Relaxed structures: amorphous SiO2/HfO2 with an oxide layer of 75% Ag and 25% Sc

Each slab has the added oxide between SiO2 below and HfO2 above. Learned potentials melted, quenched and relaxed it. DFT then relaxed only its middle, for up to 12 steps.

A slab (Ag6Hf24O102Sc2Si24), relaxed in r2SCAN:
158
Lattice="10.5 0 0 0 10.5 0 0 0 28" pbc="T T F"
O 8.064 9.692 5.025
O 6.904 7.275 5.266
O 8.141 2.042 5.466
O 1.685 6.778 5.536
O 9.667 7.594 5.54
O 1.143 9.414 5.53
O 4.306 6.373 5.662
Si 8.178 8.204 5.73
O 1.596 1.596 5.843
O 2.412 4.269 5.904
Si 8.206 0.493 6.019
Si 0.683 7.931 6.064
O 10.346 3.455 6.218
Si 2.838 5.842 6.189
Si 5.647 7.048 6.318
Si 0.858 0.258 6.412
O 9.749 0.4 6.534
Si 1.409 3.101 6.477
Si 8.802 3.103 6.543
O 8.108 4.556 6.718
O 5.395 8.51 7.047
O 6.993 0.261 7.114
O 7.948 8.412 7.351
O 6.148 6.028 7.466
O 0.767 7.976 7.694
O 2.857 6.079 7.783
Si 6.639 9.309 7.783
O 8.52 2.298 7.939
O 1.36 10.481 7.934
Si 7.375 5.182 8.035
O 1.627 2.932 8.064
Si 0.899 9.18 8.785
O 6.852 3.969 8.969
O 8.185 6.098 9.146
Si 7.833 2.729 9.309
Si 3.031 5.613 9.311
O 6.387 9.397 9.325
Ag 4.929 0.539 9.397
O 3.596 4.046 9.401
O 9.92 9.409 9.404
Si 2.015 3.546 9.505
O 1.51 5.104 9.778
O 1.924 8.879 10.01
O 9.116 3.293 10.146
O 7.008 1.688 10.179
O 3.788 6.638 10.279
Si 7.85 6.46 10.698
O 1.671 2.593 10.76
Si 9.338 9.242 10.892
O 6.267 6.55 11.02
O 8.632 7.796 11.178
O 8.425 10.481 11.289
Si 4.843 7.146 11.405
O 4.897 8.73 11.565
Si 1.758 9.028 11.628
Si 7.191 1.04 11.746
Si 8.858 3.743 11.665
O 8.284 5.251 11.731
O 5.489 0.735 11.785
O 0.166 9.267 11.879
Si 0.951 2.65 12.211
O 2.87 10.122 12.159
O 10.355 3.891 12.321
O 7.975 2.554 12.364
O 2.001 7.608 12.421
Si 4.529 10.057 12.418
O 0.113 1.335 12.521
O 4.351 6.668 12.935
O 7.423 0.407 13.334
O 1.964 2.984 13.442
Si 2.927 7.101 13.644
Hf 9.362 0.74 13.963
O 4.88 9.966 13.987
Ag 9.214 7.599 14.339
Ag 4.115 4.064 14.545
Ag 9.847 4.639 14.467
O 5.543 2.439 14.585
O 2.545 5.82 14.602
O 10.344 9.623 14.692
Ag 6.848 4.13 14.797
O 2.811 8.238 14.846
O 2.214 0.809 14.855
Si 1.598 2.295 14.906
Hf 6.165 0.648 15.018
O 10.45 2.215 15.062
Ag 6.322 7.51 15.313
O 8.185 5.817 15.356
O 8.098 1.543 15.45
O 7.536 9.427 15.726
Hf 1.595 9.703 15.764
O 2.222 3.092 16.133
Hf 2.804 6.602 16.505
O 5.168 0.654 16.866
O 4.61 7.22 16.887
O 10.249 0.335 17.045
O 10.091 4.019 17.045
Hf 8.989 2.192 17.094
O 4.586 3.866 17.099
O 1.589 8.059 17.09
Sc 3.603 2.066 17.308
Hf 8.636 5.525 17.33
O 9.373 7.453 17.29
O 2.362 0.144 17.445
Hf 8.635 9.394 17.371
O 7.592 3.589 17.636
O 1.859 5.664 18.024
O 7.835 0.766 18.084
O 6.941 5.963 18.239
Hf 5.796 4.107 18.548
O 7.045 8.88 18.479
Hf 5.958 0.26 18.649
Hf 0.895 3.989 18.622
Sc 0.457 7.365 18.64
Hf 0.909 0.616 18.703
Hf 5.576 7.45 18.656
O 2.101 2.381 18.757
O 10.056 2.224 19.018
O 5.001 2.14 19.081
O 9.927 5.597 19.116
O 10.213 9.275 19.113
O 4.638 5.703 19.223
O 4.64 9.226 19.172
O 0.686 0.447 20.777
O 5.936 0.453 20.784
O 0.686 3.953 20.778
O 5.942 3.95 20.786
O 0.691 7.449 20.777
O 5.942 7.443 20.782
O 8.656 0.45 20.969
O 3.41 0.452 20.979
O 3.412 3.949 20.971
O 8.662 3.953 20.982
O 3.414 7.449 20.979
O 8.663 7.453 20.974
Hf 4.527 2.202 21.269
Hf 9.772 2.199 21.258
Hf 4.529 5.699 21.265
Hf 9.777 5.704 21.263
Hf 4.525 9.201 21.265
Hf 9.776 9.203 21.259
Hf 1.936 0.449 22.364
Hf 7.19 0.449 22.366
Hf 1.939 3.949 22.361
Hf 7.19 3.95 22.372
Hf 1.939 7.448 22.365
Hf 7.192 7.45 22.367
O 0.64 2.199 22.73
O 5.893 2.204 22.745
O 0.641 5.705 22.74
O 5.893 5.699 22.744
O 0.643 9.201 22.734
O 5.896 9.199 22.736
O 3.081 2.204 22.79
O 8.335 2.195 22.785
O 3.083 5.695 22.785
O 8.337 5.705 22.79
O 3.084 9.199 22.79
O 8.338 9.202 22.787

A slab (Ag6Hf24O102Sc2Si24), relaxed in r2SCAN:
158
Lattice="10.5 0 0 0 10.5 0 0 0 29" pbc="T T F"
O 3.106 8.949 5.378
O 0.48 10.253 5.407
O 5.95 8.423 5.53
O 4.925 0.256 5.859
O 8.492 9.428 5.966
O 8.967 1.576 6.108
Si 4.584 9.181 6.056
Si 1.683 9.349 6.101
O 7.892 6.78 6.205
Si 9.61 0.079 6.286
Si 7.364 8.308 6.374
O 0.907 7.991 6.495
O 6.48 2.259 6.622
O 8.209 4.13 6.798
O 10.202 5.732 6.917
Si 8.014 2.541 7.03
Si 5.309 1.259 7.063
Si 8.597 5.654 7.149
O 3.987 2.076 7.432
O 2.145 10.183 7.413
Si 0.682 6.831 7.573
O 4.511 8.769 7.65
O 10.131 0.107 7.843
O 2.105 6.207 7.945
O 7.072 8.589 7.957
O 5.833 0.377 8.326
Si 1.116 0.447 8.407
O 1.533 2.036 8.392
O 8.243 2.182 8.602
Si 3.064 2.583 8.63
Si 5.747 9.278 8.596
O 3.358 4.165 8.697
O 8.265 6.064 8.698
O 0.012 7.313 8.978
Si 2.675 5.5 9.265
O 3.828 6.512 9.79
Si 9.233 6.707 9.831
O 0.995 10.416 9.89
O 3.651 1.933 10.011
Si 8.732 2.593 10.094
O 10.152 3.385 10.062
O 5.35 8.756 10.069
O 1.738 5.031 10.457
Si 4.088 7.867 10.614
O 2.757 8.762 10.692
O 7.603 3.533 10.868
O 9.886 5.74 10.935
O 8.232 7.506 10.856
O 8.972 1.326 11.085
Si 0.363 4.462 11.08
Si 1.698 9.861 11.205
Si 3.575 1.745 11.608
O 2.415 0.619 11.908
O 4.404 7.37 12.11
O 4.914 1.046 12.248
O 0.591 9.201 12.158
O 3.157 3.06 12.432
Si 8.082 7.021 12.421
Si 7.505 3.861 12.454
O 0.557 3.964 12.575
Si 9.212 1.304 12.705
O 8.04 5.395 12.726
O 6.779 7.712 13.073
O 8.784 10.255 13.138
O 8.29 2.609 13.242
O 0.158 1.4 13.339
O 6.102 3.831 13.254
Ag 3.887 4.987 13.288
O 9.328 7.623 13.257
Si 5.204 7.796 13.45
Si 9.996 9.127 13.351
Si 4.718 0.496 13.786
Sc 1.683 2.526 13.816
O 4.869 9.36 13.822
Ag 10.031 4.961 14.338
O 3.341 1.081 14.389
O 4.774 6.724 14.556
O 5.979 1.048 14.686
O 0.152 9.117 14.796
Hf 6.252 2.989 15.072
Ag 7.271 9.725 15.082
Ag 2.278 9.964 15.288
O 1.349 3.248 15.644
O 0.779 5.894 15.847
Ag 3.159 7.27 15.765
O 4.759 3.619 16.102
Sc 10.325 7.589 16.136
O 7.768 3.447 16.192
O 8.336 8.312 16.295
O 1.662 8.38 16.79
Hf 1.067 4.333 17.204
Ag 4.574 9.313 17.171
O 9.617 5.533 17.72
O 2.826 5.574 17.697
O 6.55 10.422 17.796
O 2.776 0.222 17.87
O 9.828 0.169 17.899
Hf 8.184 4.11 18.012
Hf 4.34 4.157 17.96
O 6.294 5.092 18.017
Hf 8.236 9.289 17.979
O 10.06 8.156 18.236
O 10.132 3.11 18.261
Hf 1.153 9.576 18.29
O 2.516 3.156 18.371
O 4.913 2.461 18.893
O 4.645 7.63 18.891
O 7.809 2.503 19.169
O 7.755 7.775 19.221
Hf 3.04 1.459 19.346
Hf 6.306 1.075 19.399
Hf 9.676 1.506 19.377
Hf 6.197 6.529 19.43
Hf 9.744 6.58 19.437
Hf 2.864 6.713 19.427
O 1.742 8.307 19.645
O 1.075 0.62 19.845
O 1.018 5.603 19.835
O 8.146 0.08 19.923
O 4.469 5.274 19.918
O 8.141 5.309 19.905
O 4.574 0.171 19.976
O 2.827 1.349 21.551
O 6.328 1.348 21.555
O 9.828 1.35 21.555
O 2.829 6.601 21.56
O 6.328 6.596 21.558
O 9.832 6.601 21.557
O 2.832 4.073 21.75
O 6.332 9.32 21.749
O 6.33 4.07 21.751
O 9.831 4.073 21.755
O 2.831 9.322 21.753
O 9.83 9.322 21.751
Hf 1.081 5.188 22.042
Hf 4.581 5.187 22.04
Hf 8.081 5.185 22.04
Hf 1.08 10.436 22.036
Hf 4.582 10.434 22.035
Hf 8.082 10.436 22.038
Hf 2.831 2.598 23.137
Hf 6.33 2.598 23.141
Hf 9.831 2.598 23.141
Hf 6.33 7.849 23.141
Hf 9.83 7.85 23.142
Hf 2.83 7.851 23.145
O 1.08 1.303 23.508
O 4.58 1.302 23.506
O 8.081 1.302 23.512
O 1.079 6.555 23.516
O 4.582 6.553 23.513
O 8.081 6.553 23.511
O 1.083 3.744 23.565
O 4.58 3.744 23.565
O 8.079 3.744 23.567
O 1.08 8.997 23.564
O 4.582 8.995 23.566
O 8.079 8.995 23.566

A slab (Ag6Hf24O102Sc2Si24), relaxed in r2SCAN:
158
Lattice="10.5 0 0 0 10.5 0 0 0 29" pbc="T T F"
O 8.124 0.929 5.439
O 9.106 3.44 5.64
O 7.974 6.078 5.583
O 0.269 1.223 5.711
O 7.489 8.835 5.656
O 5.513 0.102 5.752
Si 9.298 1.867 6.077
Si 7.098 10.354 6.101
O 2.879 0.58 6.251
O 4.642 2.486 6.344
Si 7.268 7.373 6.337
Si 8.251 4.642 6.362
O 5.643 7.14 6.376
O 1.047 9.253 6.516
Si 1.318 0.357 6.632
Si 4.408 0.924 6.636
O 6.774 4.021 6.561
O 4.247 4.987 6.598
O 2.831 7.26 6.695
Si 5.257 3.793 7.03
Si 4.265 6.544 7.019
Si 1.547 7.996 7.422
O 7.22 0.104 7.713
O 9.171 1.807 7.697
O 0.276 7.023 7.705
O 9.016 5.047 7.751
O 8.074 7.434 7.77
O 4.71 0.629 8.226
O 1.049 0.831 8.169
Si 9.333 6.546 8.325
O 5.75 8.758 8.529
O 5.366 3.629 8.643
O 4.401 6.579 8.641
Si 10.263 1.562 8.85
O 2.059 8.61 8.83
Si 6.03 10.327 8.767
O 2.837 3.448 9.203
Si 5.184 7.655 9.535
O 0.272 2.916 9.575
O 9.514 0.65 9.948
Si 4.324 3.706 9.886
O 9.473 6.567 9.924
O 6.399 0.09 10.28
Si 1.685 3.082 10.329
Si 2.549 8.392 10.346
O 6.37 6.986 10.384
O 4.162 8.448 10.516
O 4.086 5.051 10.823
O 2.17 6.881 10.763
O 4.779 2.601 10.971
O 9.356 8.876 11.113
O 2.018 1.724 11.166
O 1.929 9.553 11.252
O 1.629 4.349 11.358
Si 9.519 7.296 11.368
Si 9.349 10.465 11.39
Si 2.698 5.564 11.52
Si 6.51 10.316 11.867
Si 6.644 7.205 11.962
Si 1.661 0.427 12.087
O 8.009 0.339 12.221
O 8.188 6.748 12.221
O 0.04 0.462 12.347
O 6.447 8.772 12.312
O 0.142 6.874 12.401
Si 5.187 2.263 12.509
O 5.338 0.622 12.605
O 6.628 2.83 12.918
O 5.67 6.337 12.85
O 2.928 5.922 13.133
O 2.291 0.356 13.551
O 4.113 2.755 13.616
Sc 9.704 5.706 13.773
O 0.806 4.633 14.271
Ag 1.872 8.91 14.281
O 8.379 4.432 14.521
Si 2.033 5.58 14.524
Hf 4.93 6.088 14.623
Sc 7.265 2.854 14.729
Ag 0.736 1.618 14.789
O 1.696 6.989 15.3
O 5.865 4.508 15.37
O 3.27 4.919 15.368
O 9.306 6.646 15.414
O 9.005 1.81 15.483
O 6.514 7.053 15.49
Hf 4.109 3.021 15.582
O 4.194 7.466 15.891
Ag 8.44 10.24 15.899
Hf 7.775 5.615 16.096
O 5.814 2.051 16.152
O 2.46 2.162 16.234
Hf 2.565 7.67 17.119
Hf 9.347 2.512 17.312
O 7.756 3.831 17.257
Ag 9.755 7.804 17.346
Hf 5.826 7.872 17.286
O 7.126 9.472 17.407
O 1.052 8.993 17.476
O 4.144 3.513 17.74
O 0.307 3.799 17.672
O 7.747 6.856 17.735
O 4.071 9.003 17.709
Hf 1.941 2.622 18.114
Hf 6.154 2.685 18.117
O 0.225 1.28 18.183
O 2.503 6.167 18.343
O 5.207 6.375 18.407
O 7.991 1.645 18.58
O 2.526 0.914 19.035
O 5.593 0.988 19.009
Ag 0.332 5.64 19.13
Hf 0.766 10.081 19.147
Hf 4.042 4.994 19.204
Hf 7.449 10.264 19.202
Hf 4.083 10.158 19.313
Ag 7.866 5.906 19.525
O 9.328 9.443 19.632
O 2.416 3.755 19.746
O 5.779 3.856 19.728
O 2.371 8.983 19.81
O 5.881 9.021 19.752
O 0.598 5.035 21.392
O 4.095 5.043 21.39
O 7.594 5.044 21.392
O 0.594 10.285 21.388
O 4.094 10.292 21.385
O 7.594 10.292 21.387
O 0.597 2.509 21.583
O 4.095 2.517 21.586
O 7.598 2.518 21.58
O 0.595 7.759 21.573
O 4.096 7.766 21.587
O 7.594 7.766 21.585
Hf 2.345 3.63 21.875
Hf 5.846 3.635 21.871
Hf 9.349 3.632 21.874
Hf 2.344 8.879 21.866
Hf 5.844 8.883 21.872
Hf 9.346 8.881 21.868
Hf 0.595 1.041 22.973
Hf 4.094 1.044 22.971
Hf 7.595 1.048 22.969
Hf 0.595 6.296 22.972
Hf 4.094 6.294 22.976
Hf 7.594 6.298 22.977
O 2.348 5.002 23.346
O 5.843 5.003 23.345
O 9.345 5.004 23.345
O 2.344 10.249 23.339
O 5.842 10.254 23.342
O 9.344 10.251 23.34
O 2.343 2.191 23.403
O 5.848 2.195 23.395
O 9.345 2.193 23.4
O 2.34 7.444 23.398
O 5.845 7.446 23.404
O 9.349 7.446 23.396

A slab (Ag6Hf24O102Sc2Si24), relaxed in r2SCAN:
158
Lattice="10.5 0 0 0 10.5 0 0 0 28" pbc="T T F"
O 7.371 4.934 5.095
O 4.651 5.591 5.067
O 1.428 1.684 5.342
O 9.384 2.866 5.337
O 2.756 3.813 5.303
O 6.246 7.569 5.282
O 9.777 0.232 5.607
Si 6.162 5.963 5.584
O 4.251 1.66 5.769
Si 10.389 1.69 5.911
O 6.855 2.518 5.947
Si 8.045 3.649 5.923
Si 3.29 5.213 5.886
O 2.093 6.323 5.898
O 6.211 10.37 5.908
Si 2.782 2.344 5.991
O 8.3 8.687 6.055
O 0.492 8.458 6.245
Si 6.706 8.83 6.228
Si 5.757 1.38 6.382
Si 9.676 9.382 6.49
Si 1.117 7.121 6.937
O 6.214 5.723 7.19
O 8.59 4.231 7.363
O 3.717 4.89 7.416
O 10.267 6.33 7.423
O 10.495 1.789 7.542
O 2.528 2.356 7.61
O 6.161 8.542 7.725
O 5.701 1.542 7.995
O 9.468 9.701 8.061
O 0.676 4.146 8.227
Si 9.78 4.975 8.189
Si 5.046 5.304 8.222
O 2.06 7.514 8.208
Si 1.121 2.605 8.384
O 5.411 3.952 9.138
O 4.828 6.611 9.131
Si 5.365 8.188 9.077
O 4.006 9.099 9.081
O 1.461 9.909 9.064
Si 2.479 8.646 9.261
Si 5.302 2.292 9.365
Si 10.362 9.825 9.445
O 9.29 5.266 9.716
O 3.838 1.847 9.92
O 1.167 2.482 9.946
Ag 7.909 6.953 10.227
O 6.277 8.399 10.355
O 10.238 8.493 10.394
O 10.051 0.561 10.46
O 6.333 1.776 10.531
O 2.287 7.946 10.715
Si 0.444 1.734 11.179
Si 3.353 1.851 11.489
Si 0.848 7.92 11.495
Ag 5.66 4.607 11.595
Sc 9.704 4.893 11.753
O 1.875 1.229 11.867
O 10 2.785 11.964
O 3.615 3.321 12.038
O 0.317 6.517 12.016
Ag 5.073 7.484 11.972
Si 6.155 1.184 12.06
O 4.506 0.836 12.2
O 6.964 10.339 12.419
O 7.817 4.905 12.478
O 1.197 8.901 12.748
Ag 2.515 4.762 13.033
O 7.329 7.762 13.025
O 6.56 2.362 13.065
O 9.304 9.448 13.312
Si 7.697 9.283 13.433
O 5.154 5.992 13.586
Ag 3.894 9.799 13.617
Sc 8.395 3.14 13.688
O 9.935 4.762 13.915
Si 0.27 9.398 13.972
Hf 7.216 6.053 14.167
Ag 4.896 3.276 14.291
O 2.115 6.372 14.32
O 0.751 0.349 14.47
O 8.956 1.576 14.583
Hf 0.201 6.206 15.015
O 7.278 9.53 14.983
Hf 3.983 6.497 15.198
O 7.404 4.097 15.262
O 8.666 6.918 15.27
O 0.392 8.399 15.275
O 3.7 8.582 15.29
Si 10.296 1.311 15.39
O 6.099 6.847 15.765
O 0.562 2.621 15.861
O 4.039 4.551 15.862
Hf 7.3 8.269 16.464
O 9.858 0.408 16.719
O 1.166 5.658 16.707
Si 7.711 3.857 16.902
O 2.085 10.386 17.031
O 9.153 4.56 17.107
O 3.697 6.915 17.249
Hf 3.554 8.925 17.224
Hf 0.248 9.108 17.322
O 5.624 9.313 17.385
O 5.1 1.952 17.541
O 7.976 2.329 17.498
Hf 0.482 3.853 17.456
Hf 4.498 3.855 17.616
O 8.952 8.409 17.573
O 6.445 4.427 17.725
O 2.549 2.917 17.86
O 1.746 8.122 18.217
Hf 5.652 0.477 18.587
Hf 9.112 1.103 18.576
Hf 1.999 1.17 18.594
Hf 2.187 6.211 18.609
O 0.215 2.305 18.745
O 0.3 10.298 19.045
O 3.764 10.35 19.03
O 0.668 5.026 19.119
O 3.763 5.007 19.084
O 7.506 10.467 19.09
O 2.139 1.058 20.737
O 5.633 1.056 20.731
O 9.142 1.059 20.729
O 2.139 6.306 20.733
O 5.636 6.307 20.733
O 9.14 6.31 20.731
O 2.137 3.784 20.927
O 5.634 3.785 20.922
O 9.136 3.787 20.924
O 2.139 9.033 20.925
O 5.635 9.035 20.929
O 9.139 9.039 20.925
Hf 0.386 4.904 21.217
Hf 3.886 4.905 21.218
Hf 7.386 4.904 21.216
Hf 0.39 10.155 21.218
Hf 3.887 10.154 21.222
Hf 7.387 10.153 21.216
Hf 2.136 2.32 22.319
Hf 5.635 2.319 22.312
Hf 9.136 2.318 22.312
Hf 2.137 7.569 22.316
Hf 5.637 7.568 22.317
Hf 9.138 7.571 22.313
O 0.387 1.03 22.688
O 3.888 1.03 22.691
O 7.388 1.029 22.682
O 0.384 3.47 22.742
O 3.887 3.472 22.744
O 7.384 3.469 22.738
O 0.387 6.281 22.685
O 3.886 6.279 22.689
O 7.388 6.28 22.685
O 0.388 8.722 22.743
O 3.885 8.721 22.749
O 7.387 8.72 22.742

A slab (Ag6Hf24O102Sc2Si24), relaxed in r2SCAN:
158
Lattice="10.5 0 0 0 10.5 0 0 0 29" pbc="T T F"
O 0.847 8.879 5.37
O 0.932 1.259 5.586
O 0.265 6.257 5.697
O 2.784 7.264 5.713
Si 1.23 7.497 6.14
Si 0.783 10.255 6.221
O 1.045 3.868 6.291
O 5.348 8.243 6.323
O 8.918 4.305 6.359
O 4.71 5.647 6.45
Si 10.377 4.962 6.604
Si 4.135 7.156 6.569
Si 1.398 2.364 6.715
O 9.794 10.191 6.818
O 8.168 1.87 6.941
O 2.973 2.084 7.016
O 4.761 0.127 7.107
O 6.418 3.913 7.137
O 2.071 10.156 7.24
Si 7.937 3.423 7.314
O 7.31 9.97 7.322
Si 5.804 9.42 7.391
Si 8.584 0.428 7.565
Si 3.33 0.616 7.646
Si 5.347 4.935 7.766
O 1.03 7.616 7.77
O 0.608 2.029 8.096
O 3.703 7.353 8.128
O 10.328 5.417 8.166
O 4.253 4.157 8.675
O 5.888 6.121 8.788
O 8.192 3.64 8.888
Si 0.256 6.779 8.935
O 5.713 8.797 8.894
O 9.165 0.664 9.086
Si 4.938 7.411 9.185
O 3.46 0.611 9.254
Si 10.43 1.611 9.499
O 9.442 7.559 9.565
Si 4.385 3.314 10.075
O 1.223 6.335 10.126
O 5.572 2.138 10.157
O 1.029 0.813 10.363
O 10.072 2.929 10.418
Si 8.72 3.839 10.369
Si 2.618 1.133 10.53
O 2.896 2.764 10.462
O 8.861 5.377 10.816
O 4.608 7.443 10.773
Si 8.735 7.004 10.921
O 7.217 7.588 11.046
O 5.042 4.021 11.423
O 7.705 3.235 11.451
Si 6.168 2.765 11.598
Ag 2.332 7.497 11.597
O 3.136 0.487 11.879
Si 5.831 7.567 11.874
Ag 0.873 5.039 11.956
O 9.447 7.407 12.301
O 5.791 6.226 12.746
O 5.507 8.79 12.891
O 6.151 1.946 12.967
Ag 1.969 9.71 13.054
Ag 3.879 1.916 13.315
O 1.219 7.793 13.602
Si 10.262 7.141 13.69
O 10.377 5.557 14.072
Ag 7.748 1.221 14.241
Si 5.451 5.934 14.282
O 4.535 4.631 14.388
Ag 8.281 4.059 14.516
Si 5.258 8.817 14.522
O 4.558 7.265 14.876
O 9.387 7.835 14.914
O 4.278 9.984 14.995
O 6.855 5.809 15.053
O 3.211 2.617 15.302
O 6.643 8.751 15.303
O 9.419 0.603 15.518
O 1.522 9.956 15.476
O 10.05 3.314 15.73
Si 3.766 4.079 15.731
Hf 2.933 0.729 15.902
O 2.487 5.063 15.916
Sc 0.36 5.198 16.161
Hf 7.697 7.286 16.249
Hf 0.064 8.946 16.301
Si 9.93 1.848 16.404
O 1.091 7.218 16.429
Sc 3.012 7.029 16.566
O 4.881 4.131 16.916
O 0.916 1.53 17.094
O 8.944 5.79 17.051
O 8.754 8.662 17.284
O 3.7 1.029 17.587
O 6.246 7.006 17.685
O 9.038 1.969 17.806
O 3.555 8.576 17.906
O 3.497 5.854 18.157
O 0.601 5.049 18.299
O 0.526 9.159 18.308
Hf 5.445 5.169 18.573
O 6.01 1.823 18.986
O 7.346 4.268 18.965
Hf 9.214 5.281 18.984
Hf 5.425 8.628 18.961
Hf 0.593 1.81 19.111
O 7.144 9.484 19.108
Hf 9.044 9.009 19.25
Hf 3.931 1.778 19.341
O 2.13 3.083 19.29
Hf 7.805 2.245 19.375
Hf 2.267 8.992 19.437
Hf 2.261 5.229 19.514
O 1.925 0.486 19.678
O 4.502 3.85 19.828
O 9.412 7.084 19.809
O 9.617 0.371 19.877
O 9.741 3.412 19.879
O 5.038 6.964 19.92
O 1.795 7.125 19.889
O 4.437 10.272 19.871
O 3.193 1.852 21.499
O 8.441 1.85 21.496
O 3.188 5.344 21.501
O 8.438 5.344 21.503
O 3.192 8.843 21.503
O 8.44 8.841 21.501
O 0.466 1.847 21.696
O 5.717 1.845 21.691
O 0.464 5.346 21.705
O 5.715 5.344 21.698
O 0.466 8.843 21.699
O 5.716 8.844 21.696
Hf 4.604 0.095 21.985
Hf 9.854 0.095 21.983
Hf 4.6 3.594 21.984
Hf 9.851 3.595 21.988
Hf 4.601 7.093 21.985
Hf 9.851 7.095 21.991
Hf 1.938 1.846 23.083
Hf 7.188 1.846 23.08
Hf 1.937 5.344 23.088
Hf 7.186 5.343 23.086
Hf 1.937 8.843 23.087
Hf 7.186 8.843 23.084
O 8.48 0.097 23.45
O 0.791 0.096 23.509
O 3.231 0.097 23.455
O 6.041 0.097 23.509
O 0.788 3.593 23.515
O 3.229 3.594 23.458
O 6.038 3.593 23.509
O 8.48 3.594 23.46
O 0.788 7.097 23.519
O 3.228 7.094 23.456
O 6.038 7.095 23.512
O 8.478 7.095 23.461
